Relaxed point defects in Zn2SnTiN4 (Pmn21)

Each is one defect in a periodic cell, named by the atoms that it adds and removes. Nearby atoms may have rearranged, and its site needn't be the most stable one. Unless it was free, the lattice is the bulk crystal's, which may come from another functional.

One N vacancy (N31Sn8Ti8Zn16, charge -1), loosely relaxed in r2SCAN:
63
Lattice="6.6445 5.7139 -5.3462 6.6445 -5.7139 -5.3462 -6.6445 5.7139 -5.3462" pbc="T T T"
N 6.645 4.65 -14.249
Zn 5.003 3.813 -13.398
Zn 8.287 3.813 -13.397
Ti 3.37 6.72 -13.363
N 3.336 0.979 -11.413
N 9.954 0.979 -11.413
N 3.427 6.708 -11.424
N 1.63 9.518 -11.354
N 6.645 0.848 -11.284
N 1.607 3.842 -11.297
N 5.081 3.855 -11.324
N 8.209 3.855 -11.324
Ti 6.645 4.86 -10.811
Zn 1.619 1.88 -10.696
Zn 4.995 1.92 -10.679
Zn 8.294 1.921 -10.679
Ti 0.001 4.731 -10.681
Sn 3.342 4.777 -10.676
Zn 1.702 7.613 -10.697
N 6.645 -0.961 -8.757
N 0 4.741 -8.764
N 6.645 4.731 -8.816
N -1.682 1.857 -8.662
N 1.682 1.857 -8.662
N 3.31 -0.841 -8.611
N 9.98 -0.841 -8.611
N 4.903 1.885 -8.641
N 8.386 1.885 -8.642
N 3.308 4.87 -8.605
N -1.723 7.595 -8.648
N 1.723 7.595 -8.647
Zn 4.974 -1.875 -7.991
Zn 8.316 -1.876 -7.991
Ti 3.275 1.006 -8.017
Sn 6.645 0.973 -8.015
Zn -1.65 3.771 -8.026
Zn 1.65 3.772 -8.027
Zn 4.991 3.823 -8.047
Zn 8.299 3.823 -8.047
Ti -3.31 6.707 -7.986
Sn 0 6.666 -8.015
Ti 3.309 6.707 -7.985
Sn 0 0.813 -7.861
N 3.218 0.994 -6.078
N 6.645 -4.875 -6.019
N 5.039 -1.871 -5.951
N -1.584 3.814 -5.97
N 1.585 3.814 -5.971
N 5.015 3.804 -6.008
N 6.645 0.86 -5.935
Zn 4.943 1.899 -5.352
Ti 6.645 4.707 -5.425
Zn 5.026 -3.834 -5.35
Sn 3.304 -0.937 -5.33
Zn -1.502 1.893 -5.281
Zn 1.504 1.894 -5.281
Ti 0.001 4.719 -5.334
Sn -3.317 4.753 -5.342
Sn 3.318 4.754 -5.342
N 3.337 -0.844 -3.259
N -1.767 1.921 -3.239
N 1.767 1.921 -3.24
Sn 0 0.947 -2.774
